Relaxed structures: P63/mmc Sm(0001) on Cmcm YBO3(100)

10 cells of Sm(0001) on 2 of YBO3(100), with [1-100] along [010]; the film is strained by +3.6% and −2.9% in the plane and −0.2% along its normal. The learned potential PET-MAD placed the film on the substrate, for up to three pairs of terminations. DFT then relaxed up to 6 Å on each side of the interface, with the rest of the substrate held and the rest of the film rigid, and the same atoms of each slab alone.

The interface (B48O144Sm40Y48), relaxed in r2SCAN+rVV10:
280
Lattice="6.5191 0 0 0 17.6316 0 0 0 46.08" pbc="T T F"
O 2.041 0.922 7.011
O 2.041 3.487 7.013
O 4.481 5.329 7.01
O 4.48 7.894 7.009
O 2.041 9.738 7.011
O 2.041 12.303 7.013
O 4.481 14.145 7.01
O 4.48 16.709 7.009
Y -0.001 0 7.34
Y 0.003 4.41 7.34
Y -0.001 8.816 7.34
Y 0.003 13.226 7.34
B 1.791 2.205 7.577
B 4.728 6.612 7.574
B 1.791 11.02 7.577
B 4.728 15.427 7.574
O 0.221 2.204 7.752
O 6.301 6.612 7.751
O 0.221 11.02 7.752
O 6.301 15.428 7.751
Y 3.259 0 8.805
Y 3.26 4.408 8.808
Y 3.259 8.816 8.805
Y 3.26 13.224 8.808
O 5.298 0.928 9.043
O 2.461 2.203 8.954
B 5.988 2.205 9.048
O 5.303 3.486 9.045
O 1.223 5.336 9.046
B 0.532 6.613 9.049
O 4.06 6.611 8.952
O 1.217 7.893 9.046
O 5.298 9.743 9.043
O 2.461 11.019 8.954
B 5.988 11.021 9.048
O 5.303 12.302 9.045
O 1.223 14.152 9.046
B 0.532 15.428 9.049
O 4.06 15.427 8.952
O 1.217 16.709 9.046
O 0.357 2.203 10.224
O 6.162 6.61 10.224
O 0.357 11.019 10.224
O 6.162 15.426 10.224
B 4.636 6.611 10.35
B 4.636 15.427 10.35
B 1.883 2.203 10.35
B 1.883 11.019 10.35
Y 0 0 10.97
O 2.224 0.961 10.973
O 2.225 3.446 10.971
Y 0 4.407 10.97
O 4.294 5.369 10.973
O 4.295 7.854 10.972
Y 0 8.815 10.97
O 2.224 9.777 10.973
O 2.225 12.262 10.971
Y 0 13.223 10.97
O 4.294 14.184 10.973
O 4.295 16.67 10.972
Y 3.26 0 12.728
O 5.487 0.953 12.671
O 5.487 3.454 12.671
Y 3.26 4.408 12.728
O 1.032 5.361 12.671
O 1.032 7.862 12.671
Y 3.26 8.816 12.728
O 5.487 9.769 12.671
O 5.487 12.27 12.671
Y 3.26 13.224 12.728
O 1.032 14.177 12.671
O 1.032 16.678 12.671
B 5.127 2.204 13.289
B 1.392 6.612 13.289
B 5.127 11.02 13.289
B 1.392 15.428 13.289
O 3.627 2.204 13.425
O 2.892 6.612 13.425
O 3.627 11.02 13.425
O 2.892 15.428 13.425
Y 0 0 14.655
O 2.052 0.935 14.655
B 2.76 2.204 14.655
O 5.753 2.204 14.655
O 2.052 3.472 14.655
Y 0 4.408 14.655
O 4.467 5.343 14.655
O 0.766 6.612 14.655
B 3.759 6.612 14.655
O 4.467 7.88 14.655
Y 0 8.816 14.655
O 2.052 9.751 14.655
B 2.76 11.02 14.655
O 5.753 11.02 14.655
O 2.052 12.288 14.655
Y 0 13.224 14.655
O 4.467 14.159 14.655
O 0.766 15.428 14.655
B 3.759 15.428 14.655
O 4.467 16.696 14.655
O 3.627 2.204 15.885
O 2.892 6.612 15.885
O 3.627 11.02 15.885
O 2.892 15.428 15.885
B 5.127 2.204 16.021
B 1.392 6.612 16.021
B 5.127 11.02 16.021
B 1.392 15.428 16.021
Y 3.26 0 16.582
O 5.487 0.953 16.639
O 5.487 3.454 16.639
Y 3.26 4.408 16.582
O 1.032 5.361 16.639
O 1.032 7.862 16.639
Y 3.26 8.816 16.582
O 5.487 9.769 16.639
O 5.487 12.27 16.639
Y 3.26 13.224 16.582
O 1.032 14.177 16.639
O 1.032 16.678 16.639
O 2.228 0.953 18.325
O 2.228 3.454 18.325
O 4.291 5.361 18.325
O 4.291 7.862 18.325
O 2.228 9.769 18.325
O 2.228 12.27 18.325
O 4.291 14.177 18.325
O 4.291 16.678 18.325
Y 0 0 18.382
Y 0 4.408 18.382
Y 0 8.816 18.382
Y 0 13.224 18.382
B 1.868 2.204 18.943
B 4.651 6.612 18.943
B 1.868 11.02 18.943
B 4.651 15.428 18.943
O 0.368 2.204 19.079
O 6.152 6.612 19.079
O 0.368 11.02 19.079
O 6.152 15.428 19.079
Y 3.26 0 20.309
O 5.312 0.935 20.309
O 2.494 2.204 20.309
B 6.02 2.204 20.309
O 5.312 3.472 20.309
Y 3.26 4.408 20.309
O 1.207 5.343 20.309
B 0.499 6.612 20.309
O 4.026 6.612 20.309
O 1.207 7.88 20.309
Y 3.26 8.816 20.309
O 5.312 9.751 20.309
O 2.494 11.02 20.309
B 6.02 11.02 20.309
O 5.312 12.288 20.309
Y 3.26 13.224 20.309
O 1.207 14.159 20.309
B 0.499 15.428 20.309
O 4.026 15.428 20.309
O 1.207 16.696 20.309
O 0.368 2.204 21.54
O 6.152 6.612 21.54
O 0.368 11.02 21.54
O 6.152 15.428 21.54
B 1.868 2.204 21.675
B 4.651 6.612 21.675
B 1.868 11.02 21.675
B 4.651 15.428 21.675
Y 0 0 22.236
Y 0 4.408 22.236
Y 0 8.816 22.236
Y 0 13.224 22.236
O 2.228 0.953 22.293
O 2.228 3.454 22.293
O 4.291 5.361 22.293
O 4.291 7.862 22.293
O 2.228 9.769 22.293
O 2.228 12.27 22.293
O 4.291 14.177 22.293
O 4.291 16.678 22.293
O 5.49 0.952 23.971
O 5.493 3.452 23.974
Y 3.259 4.417 24.021
O 1.037 5.367 23.974
O 1.02 7.864 24
Y 3.255 8.82 24.039
O 5.482 9.77 23.999
O 5.478 12.266 23.992
Y 3.255 13.214 24.037
O 1.02 14.173 23.994
O 1.039 16.67 23.97
Y 3.259 17.621 24.019
B 5.134 2.202 24.581
B 1.384 6.614 24.602
B 5.122 11.019 24.608
B 1.385 15.422 24.596
O 3.631 2.203 24.7
O 2.891 6.621 24.732
O 3.611 11.017 24.735
O 2.891 15.414 24.729
O 2.056 0.938 25.924
B 2.765 2.204 25.914
O 5.76 2.197 25.948
O 2.061 3.471 25.928
O 4.474 5.358 25.938
O 4.47 16.678 25.938
Y 0.002 4.404 25.983
O 0.766 6.587 25.975
B 3.753 6.621 25.955
O 4.45 7.892 25.986
Y 6.511 8.813 26.046
O 2.037 9.749 25.976
B 2.744 11.019 25.96
O 5.734 11.027 25.99
O 2.033 12.286 25.966
Y 6.512 13.225 26.033
O 4.449 14.142 25.984
O 0.764 15.447 25.965
B 3.752 15.413 25.953
Y 6.518 17.629 25.978
O 3.629 2.201 27.141
O 2.893 6.598 27.182
O 3.6 11.026 27.177
O 2.888 15.433 27.18
B 5.128 2.197 27.302
B 1.399 6.571 27.337
B 5.092 11.025 27.337
B 1.393 15.459 27.326
Y 3.271 0.014 27.769
Y 3.285 4.391 27.781
O 5.46 0.943 27.926
O 5.467 3.45 27.921
Y 3.244 8.814 27.879
Y 3.24 13.218 27.878
O 1.01 14.215 27.943
O 1.07 5.307 27.973
O 1.015 7.813 27.96
O 5.438 9.784 28.001
O 5.448 12.252 28.028
O 1.066 16.726 27.951
Sm 0.067 0.185 29.837
Sm 0.101 4.093 29.848
Sm 6.459 7.596 30.025
Sm 6.407 14.211 29.979
Sm 5.748 10.902 30.163
Sm 3.061 2.127 30.92
Sm 3.332 5.865 30.926
Sm 3.329 15.991 30.863
Sm 2.774 9.213 31.314
Sm 2.762 12.661 31.311
Sm 0.802 5.694 33.23
Sm 0.804 16.143 33.2
Sm 0.657 2.108 33.33
Sm 0.584 9.212 33.525
Sm 0.563 12.635 33.528
Sm 4.027 0.327 33.613
Sm 4.032 3.878 33.632
Sm 4.084 7.364 33.742
Sm 4.079 14.502 33.739
Sm 4.01 10.928 33.761
Sm 6.049 0.346 36.486
Sm 2.79 2.109 36.486
Sm 6.049 3.872 36.486
Sm 2.79 5.635 36.486
Sm 6.049 7.398 36.486
Sm 2.79 9.162 36.486
Sm 6.049 10.925 36.486
Sm 2.79 12.688 36.486
Sm 6.049 14.451 36.486
Sm 2.79 16.214 36.486
Sm 1.626 0.343 39.261
Sm 4.886 2.106 39.261
Sm 1.626 3.87 39.261
Sm 4.886 5.633 39.261
Sm 1.626 7.396 39.261
Sm 4.886 9.159 39.261
Sm 1.626 10.922 39.261
Sm 4.886 12.685 39.261
Sm 1.626 14.448 39.261
Sm 4.886 16.212 39.261

The strained slab of P63/mmc Sm(0001) alone (Sm40), relaxed in r2SCAN+rVV10:
40
Lattice="6.5191 0 0 0 17.6316 0 0 0 21.6" pbc="T T F"
Sm 5.992 0.303 6.47
Sm 2.729 2.066 6.468
Sm 5.992 3.829 6.47
Sm 2.73 5.593 6.466
Sm 5.991 7.355 6.467
Sm 2.731 9.119 6.47
Sm 5.99 10.882 6.468
Sm 2.731 12.645 6.471
Sm 5.991 14.409 6.467
Sm 2.73 16.171 6.465
Sm 3.925 0.304 9.253
Sm 0.667 2.067 9.255
Sm 3.926 3.831 9.253
Sm 0.667 5.594 9.254
Sm 3.926 7.356 9.254
Sm 0.666 9.12 9.254
Sm 3.926 10.883 9.255
Sm 0.666 12.646 9.254
Sm 3.926 14.41 9.254
Sm 0.668 16.172 9.254
Sm 6.001 0.311 12.247
Sm 2.741 2.074 12.247
Sm 6.001 3.837 12.247
Sm 2.741 5.6 12.247
Sm 6.001 7.363 12.247
Sm 2.741 9.127 12.247
Sm 6.001 10.89 12.247
Sm 2.741 12.653 12.247
Sm 6.001 14.416 12.247
Sm 2.741 16.179 12.247
Sm 1.578 0.308 15.021
Sm 4.838 2.071 15.021
Sm 1.578 3.835 15.021
Sm 4.838 5.598 15.021
Sm 1.578 7.361 15.021
Sm 4.838 9.124 15.021
Sm 1.578 10.887 15.021
Sm 4.838 12.65 15.021
Sm 1.578 14.414 15.021
Sm 4.838 16.177 15.021
